Relaxed surfaces of Ag16Cu8OsP7O32 (P1)

Miller indices refer to the conventional cell with roughly a = 10.6 Å, b = 9.9 Å, c = 10.4 Å, alpha = 63.8°, beta = 101.7°, gamma = 67.8°. A slab's termination, or an adsorbate's site, needn't be the most stable one. Unless it was free, the lattice is the bulk crystal's, which may come from another functional.

A (100) slab (32 Ag, 16 Cu, 64 O, 2 Os and 14 P atoms, net moment 1.6 μB), relaxed in r2SCAN with the first 67 atoms held:
128
Lattice="9.8804 0 0 -4.6317 9.4337 0 0 0 31.9624" pbc="T T F"
Ag -0.692 3.412 11.532
Ag -3.057 7.964 11.534
Ag 4.081 3.419 11.593
Ag 1.868 8.091 11.791
O 3.433 0.01 12.059
O 8.39 0.073 12.119
O 6.05 4.757 12.125
Ag -0.875 6.171 12.234
O 1.262 4.617 12.264
Ag 1.52 1.531 12.431
Ag 6.413 1.557 12.436
Ag 4.143 6.235 12.452
O 7.668 3.279 13.383
O 0.244 7.866 13.446
P 6.676 4.46 13.538
O 5.295 7.98 13.456
P -0.644 9.127 13.504
P 4.346 9.195 13.545
O 2.767 3.154 13.636
P 1.842 4.392 13.691
O 4.798 0.898 14.019
O -2.458 5.714 14.031
O -0.136 0.991 14.062
O 2.604 5.643 14.164
O -1.887 8.914 14.376
O 3.133 8.887 14.434
O 5.51 4.094 14.46
O 0.642 4.138 14.619
Cu -0.769 2.883 14.99
Cu -3.104 7.695 15.124
Cu 4.253 2.866 15.215
Cu 1.972 7.627 15.198
Ag -1.097 5.527 15.933
Ag 5.931 0.694 16.029
Ag 3.89 5.421 16.12
O 7.832 2.351 16.205
Ag 0.918 0.69 16.256
O 3.162 2.02 16.541
O 0.866 6.807 16.498
O 5.741 6.896 16.49
Ag -1.148 8.309 16.741
Ag 1.198 3.48 16.874
Ag 5.997 3.545 17.049
Ag 3.866 8.498 16.972
Os 8.649 1.848 17.813
O -2.593 5.35 17.815
O 2.292 5.25 17.917
P 1.392 6.504 17.948
P 6.332 6.556 17.915
P 3.533 1.749 18.045
O 6.948 1.115 18.108
O 4.303 0.428 18.171
O -0.452 3.294 18.461
O 2.178 7.71 18.481
O -2.834 7.786 18.484
O 4.332 2.932 18.618
O 2.157 1.632 18.756
O 5.09 6.196 18.751
O 0.135 6.284 18.806
O 9.235 0.573 19.019
Cu 6.107 0.171 19.452
Cu -1.034 5.036 19.572
Cu 3.935 4.986 19.585
Cu 1.261 0.271 19.708
Ag 5.935 2.688 20.363
Ag -1.439 7.577 20.423
Ag 3.669 7.57 20.362
Ag 6.787 5.508 7.24
O -1.215 6.996 7.183
Ag 9.214 0.381 7.536
O 0.221 2.426 7.603
O 6.482 3.041 7.774
O 3.881 7.658 7.78
Ag -2.838 8.489 7.806
Ag 4.261 3.576 7.923
O 2.386 1.178 8.034
Ag 1.624 5.659 8.049
Ag -0.818 4.183 8.361
Ag 1.865 8.534 8.352
P 1.445 2.238 8.555
O 2.191 3.604 8.68
O 5.163 5.715 8.852
Os -0.479 7.166 8.875
O 7.443 1.026 9.064
P 6.691 2.362 9.14
P 4.476 7.054 9.095
O -0.17 8.881 9.058
O -1.814 5.922 9.316
O 5.257 2.14 9.746
O 5.416 8.118 9.704
O 0.91 1.903 9.985
O 7.452 3.304 10.089
O 3.263 6.813 10.059
O 0.382 6.561 10.43
Cu 7.034 5.359 10.682
Cu -0.376 0.804 10.767
Cu 4.435 0.892 10.779
Cu 2.202 5.532 10.92
Ag 0.986 2.819 20.584
O 7.678 4.231 20.807
O 2.841 4.223 20.9
O 0.64 8.919 20.98
Ag 8.006 0.894 21.104
Ag 0.969 5.744 21.213
O -3.929 8.652 21.186
Ag 5.909 5.839 21.288
Ag 3.031 0.945 21.509
O -0.695 2.722 22.144
O 4.392 2.748 22.205
P -1.609 3.959 22.254
P 3.446 3.955 22.341
P 0.568 8.658 22.531
O -0.806 5.184 22.721
P 5.6 8.6 22.709
O 4.214 5.207 22.805
Cu 3.022 6.658 22.812
O -0.938 8.467 22.802
O 4.052 8.506 22.788
O 1.304 7.365 22.889
Cu -1.961 6.652 22.967
Cu 6.223 2.107 23.127
O 7.092 3.723 23.202
Cu 1.465 2.068 23.288
O 2.282 3.686 23.296
O 6.233 7.362 23.327
O 5.752 0.372 23.367
O 0.736 0.426 23.509
Ag 8.345 1.118 24.028
